Relaxed crystal structures

MgZn4VO6 (C2/m), relaxed in r2SCAN+U:
{"group": "C2/m", "cell": {"a": 5.236, "b": 9.056, "c": 5.231, "beta": 109.34}, "sites": [["V", "2b", 0, 0.5, 0], ["Mg", "2c", 0, 0, 0.5], ["Zn", "4g", 0, 0.1679, 0], ["Zn", "4h", 0, 0.6669, 0.5], ["O", "4i", 0.2467, 0, 0.2558], ["O", "8j", 0.2563, 0.3332, 0.2531]]}

Li2MgIn2VO6 (C2/m), relaxed in r2SCAN+U:
{"group": "C2/m", "cell": {"a": 5.415, "b": 9.331, "c": 5.293, "beta": 110.11}, "sites": [["V", "2b", 0, 0.5, 0], ["Mg", "2c", 0, 0, 0.5], ["In", "4g", 0, 0.1705, 0], ["Li", "4h", 0, 0.6565, 0.5], ["O", "4i", 0.2418, 0, 0.2507], ["O", "8j", 0.2555, 0.3387, 0.2468]]}

Na3InSnVO6 (C2), relaxed in r2SCAN+U:
{"group": "C2", "cell": {"a": 5.526, "b": 9.569, "c": 5.693, "beta": 108.88}, "sites": [["V", "2a", 0, 0.5, 0], ["In", "2a", 0, 0.1671, 0], ["Sn", "2a", 0, 0.8332, 0], ["Na", "2b", 0, 0.0013, 0.5], ["Na", "2b", 0, 0.3371, 0.5], ["Na", "2b", 0, 0.6611, 0.5], ["O", "4c", 0.2306, 0.9937, 0.2095], ["O", "4c", 0.2495, 0.3338, 0.2092], ["O", "4c", 0.23, 0.6729, 0.2107]]}

ZnSn2VO6 (R3), relaxed in r2SCAN+U:
{"group": "R3", "cell": {"a": 5.322, "c": 14.187}, "sites": [["Zn", "3a", 0, 0, 0.365], ["V", "3a", 0, 0, 0.6474], ["Sn", "3a", 0, 0, 0.1506], ["Sn", "3a", 0, 0, 0.8536], ["O", "9b", 0.3045, 0.0097, 0.2475], ["O", "9b", 0.6948, 0.9932, 0.7521]]}

MgSn2VO6 (R3), relaxed in r2SCAN+U:
{"group": "R3", "cell": {"a": 5.302, "c": 14.211}, "sites": [["Mg", "3a", 0, 0, 0.36], ["V", "3a", 0, 0, 0.6515], ["Sn", "3a", 0, 0, 0.1518], ["Sn", "3a", 0, 0, 0.8568], ["O", "9b", 0.3028, 0.0125, 0.2522], ["O", "9b", 0.696, 0.9971, 0.7561]]}

CdGe2VO6 (R3), relaxed in r2SCAN+U:
{"group": "R3", "cell": {"a": 5.05, "c": 14.583}, "sites": [["Cd", "3a", 0, 0, 0.365], ["V", "3a", 0, 0, 0.6449], ["Ge", "3a", 0, 0, 0.1564], ["Ge", "3a", 0, 0, 0.8427], ["O", "9b", 0.3202, 0.0219, 0.2354], ["O", "9b", 0.6808, 0.9437, 0.7565]]}

Ga2SnVO6 (R3), relaxed in r2SCAN+U:
{"group": "R3", "cell": {"a": 5.172, "c": 13.763}, "sites": [["Ga", "3a", 0, 0, 0.356], ["V", "3a", 0, 0, 0.6487], ["Ga", "3a", 0, 0, 0.1481], ["Sn", "3a", 0, 0, 0.8553], ["O", "9b", 0.292, 0.0095, 0.2509], ["O", "9b", 0.6829, 1.0011, 0.7528]]}

MgSn2VO6 (R-3), relaxed in r2SCAN+U:
{"group": "R-3", "cell": {"a": 5.243, "c": 64.024}, "sites": [["Sn", "6c", "1/3", "2/3", 0.0224], ["Sn", "6c", 0, 0, 0.0551], ["Sn", "6c", "2/3", "1/3", 0.0601], ["V", "6c", "1/3", "2/3", 0.0917], ["Mg", "6c", 0, 0, 0.1015], ["Sn", "6c", "2/3", "1/3", 0.1271], ["V", "6c", "1/3", "2/3", 0.136], ["Mg", "6c", 0, 0, 0.1611], ["O", "18f", 0.3475, 0.3286, 0.04], ["O", "18f", 0.3117, 0.0027, 0.0756], ["O", "18f", 0.0356, 0.6595, 0.1116], ["O", "18f", 0.9755, 0.3396, 0.1477]]}

MgSn2VO6 (R-3), relaxed in r2SCAN+U:
{"group": "R-3", "cell": {"a": 5.286, "c": 28.584}, "sites": [["V", "6c", "2/3", "1/3", 0.0084], ["Sn", "6c", 0, 0, 0.0753], ["Sn", "6c", "1/3", "2/3", 0.0944], ["Mg", "6c", 0, 0, 0.1785], ["O", "18f", 0.6371, 0.6754, 0.044], ["O", "18f", 0.6972, 0.9949, 0.1251]]}

MgSn2VO6 (P-1), relaxed in r2SCAN+U:
{"group": "P-1", "cell": {"a": 5.222, "b": 5.225, "c": 21.524, "alpha": 96.6, "beta": 90.16, "gamma": 119.67}, "sites": [["Mg", "2i", 0.0298, 0.0684, 0.09], ["Mg", "2i", 0.3993, 0.8051, 0.1963], ["Sn", "2i", 0.1431, 0.2908, 0.4325], ["Sn", "2i", 0.226, 0.4476, 0.6808], ["Sn", "2i", 0.2928, 0.5755, 0.8782], ["Sn", "2i", 0.445, 0.8958, 0.3343], ["V", "2i", 0.075, 0.1573, 0.2228], ["V", "2i", 0.327, 0.6736, 0.0122], ["O", "2i", 0.0047, 0.3252, 0.9459], ["O", "2i", 0.0494, 0.4138, 0.1647], ["O", "2i", 0.1128, 0.596, 0.3797], ["O", "2i", 0.1131, 0.8548, 0.2727], ["O", "2i", 0.2111, 0.0947, 0.6201], ["O", "2i", 0.2388, 0.181, 0.8362], ["O", "2i", 0.2648, 0.8326, 0.7273], ["O", "2i", 0.3237, 0.9188, 0.9463], ["O", "2i", 0.3558, 0.1254, 0.1645], ["O", "2i", 0.392, 0.3864, 0.0533], ["O", "2i", 0.4278, 0.5477, 0.2724], ["O", "2i", 0.4794, 0.2728, 0.3798]]}
